Relaxed structures from a DFT study of TiBr2 adsorbed on N/Ti-terminated TiN(100)

They can include metastable forms and reference structures, such as a clean host or a free molecule. Learned potentials proposed many of the starting structures, and made any amorphous part.

A slab (Br2N48Ti49), relaxed in rev-vdW-DF2 with the first 48 atoms held:
99
Lattice="10.7848 0 0 -4.148 9.9552 0 0 0 22.5" pbc="T T F"
N 0.01 0 6
Ti 2.084 0.415 6
N 4.158 0.83 6
Ti 6.232 1.244 6
N 8.306 1.659 6
Ti -0.405 2.074 6
N 1.669 2.489 6
Ti 3.743 2.904 6
N 5.817 3.318 6
Ti 7.891 3.733 6
N -0.82 4.148 6
Ti 1.254 4.563 6
N 3.328 4.978 6
Ti 5.402 5.392 6
N 7.476 5.807 6
Ti -1.234 6.222 6
N 0.84 6.637 6
Ti 2.914 7.052 6
N 4.988 7.466 6
Ti 7.062 7.881 6
N -1.649 8.296 6
Ti 0.425 8.711 6
N 2.499 9.126 6
Ti 4.573 9.54 6
Ti 0.01 0 8.115
N 2.084 0.415 8.115
Ti 4.158 0.83 8.115
N 6.232 1.244 8.115
Ti 8.306 1.659 8.115
N -0.405 2.074 8.115
Ti 1.669 2.489 8.115
N 3.743 2.904 8.115
Ti 5.817 3.318 8.115
N 7.891 3.733 8.115
Ti -0.82 4.148 8.115
N 1.254 4.563 8.115
Ti 3.328 4.978 8.115
N 5.402 5.392 8.115
Ti 7.476 5.807 8.115
N -1.234 6.222 8.115
Ti 0.84 6.637 8.115
N 2.914 7.052 8.115
Ti 4.988 7.466 8.115
N 7.062 7.881 8.115
Ti -1.649 8.296 8.115
N 0.425 8.711 8.115
Ti 2.499 9.126 8.115
N 4.573 9.54 8.115
N 0.012 0.001 10.242
Ti 2.107 0.398 10.228
N 4.158 0.823 10.247
Ti 6.219 1.227 10.227
N 8.305 1.659 10.24
Ti -0.402 2.069 10.209
N 1.668 2.489 10.238
Ti 3.746 2.882 10.223
N 5.818 3.319 10.238
Ti 7.891 3.733 10.21
N -0.82 4.147 10.238
Ti 1.252 4.584 10.223
N 3.329 4.978 10.238
Ti 5.4 5.397 10.209
N 7.478 5.808 10.24
Ti -1.221 6.239 10.227
N 0.84 6.643 10.248
Ti 2.891 7.069 10.228
N 4.986 7.465 10.242
Ti 7.072 7.885 10.22
Ti 4.563 9.536 10.22
N -1.646 8.296 10.257
Ti 0.425 8.711 10.346
N 2.496 9.125 10.257
Ti 0.001 0.014 12.234
Ti 8.31 1.677 12.232
Ti 1.65 2.497 12.225
Ti 5.833 3.329 12.228
Ti -0.835 4.138 12.228
Ti 3.348 4.97 12.225
Ti 7.473 5.789 12.231
Ti 4.997 7.452 12.234
Ti 4.14 0.924 12.315
Ti 0.859 6.543 12.315
Ti -1.732 8.277 12.31
Ti 2.583 9.145 12.311
N 2.061 0.425 12.354
N 6.249 1.267 12.356
N -0.407 2.074 12.376
N 3.74 2.934 12.354
N 7.891 3.733 12.38
N 1.258 4.533 12.354
N 5.405 5.393 12.376
N -1.251 6.2 12.356
N 2.937 7.042 12.354
N 7.053 7.877 12.391
N 0.425 8.711 12.415
N 4.582 9.545 12.392
Ti 0.428 8.713 14.303
Br 4.124 1.013 15.121
Br 0.88 6.457 15.121

A slab (Br2N48Ti49, net moment 2 μB), relaxed in rev-vdW-DF2 with the first 48 atoms held:
99
Lattice="10.7848 0 0 -4.148 9.9552 0 0 0 22.5" pbc="T T F"
N 0.01 0 6
Ti 2.084 0.415 6
N 4.158 0.83 6
Ti 6.232 1.244 6
N 8.306 1.659 6
Ti -0.405 2.074 6
N 1.669 2.489 6
Ti 3.743 2.904 6
N 5.817 3.318 6
Ti 7.891 3.733 6
N -0.82 4.148 6
Ti 1.254 4.563 6
N 3.328 4.978 6
Ti 5.402 5.392 6
N 7.476 5.807 6
Ti -1.234 6.222 6
N 0.84 6.637 6
Ti 2.914 7.052 6
N 4.988 7.466 6
Ti 7.062 7.881 6
N -1.649 8.296 6
Ti 0.425 8.711 6
N 2.499 9.126 6
Ti 4.573 9.54 6
Ti 0.01 0 8.115
N 2.084 0.415 8.115
Ti 4.158 0.83 8.115
N 6.232 1.244 8.115
Ti 8.306 1.659 8.115
N -0.405 2.074 8.115
Ti 1.669 2.489 8.115
N 3.743 2.904 8.115
Ti 5.817 3.318 8.115
N 7.891 3.733 8.115
Ti -0.82 4.148 8.115
N 1.254 4.563 8.115
Ti 3.328 4.978 8.115
N 5.402 5.392 8.115
Ti 7.476 5.807 8.115
N -1.234 6.222 8.115
Ti 0.84 6.637 8.115
N 2.914 7.052 8.115
Ti 4.988 7.466 8.115
N 7.062 7.881 8.115
Ti -1.649 8.296 8.115
N 0.425 8.711 8.115
Ti 2.499 9.126 8.115
N 4.573 9.54 8.115
Ti 6.228 1.247 10.214
N 8.308 1.66 10.24
Ti -0.389 2.05 10.223
Ti 3.741 2.901 10.218
N 5.82 3.321 10.237
Ti 7.892 3.726 10.21
N -0.82 4.148 10.24
Ti 1.258 4.56 10.215
N 3.329 4.981 10.237
Ti 5.401 5.391 10.21
N 7.476 5.809 10.242
Ti -1.236 6.248 10.226
N 0.84 6.638 10.24
Ti 2.907 7.049 10.21
N 4.99 7.466 10.243
Ti 7.079 7.907 10.238
Ti 0.396 8.716 10.222
N 2.499 9.125 10.24
Ti 4.598 9.549 10.227
N 0.014 0 10.254
Ti 2.073 0.398 10.347
N 4.152 0.829 10.256
N 1.67 2.483 10.256
N -1.651 8.3 10.254
Ti 8.293 1.674 12.233
Ti 5.821 3.337 12.231
Ti -0.835 4.152 12.227
Ti 3.343 4.989 12.231
Ti 7.462 5.796 12.233
Ti 0.858 6.631 12.233
Ti 4.981 7.449 12.233
Ti 2.508 9.114 12.227
Ti 4.239 0.861 12.279
N -0.415 2.095 12.336
Ti 1.668 2.576 12.281
Ti -1.618 8.206 12.337
N 0.448 8.71 12.337
Ti 6.55 9.948 12.337
N 2.082 0.412 12.429
N 6.236 1.25 12.385
N 3.757 2.925 12.372
N 7.892 3.736 12.377
N 1.258 4.568 12.386
N 5.403 5.394 12.38
N -1.228 6.186 12.351
N 2.915 7.053 12.377
N 7.044 7.855 12.373
N 4.536 9.532 12.352
Ti 1.987 0.274 14.334
Br 10.427 0.348 15.13
Br -1.187 8.095 15.131
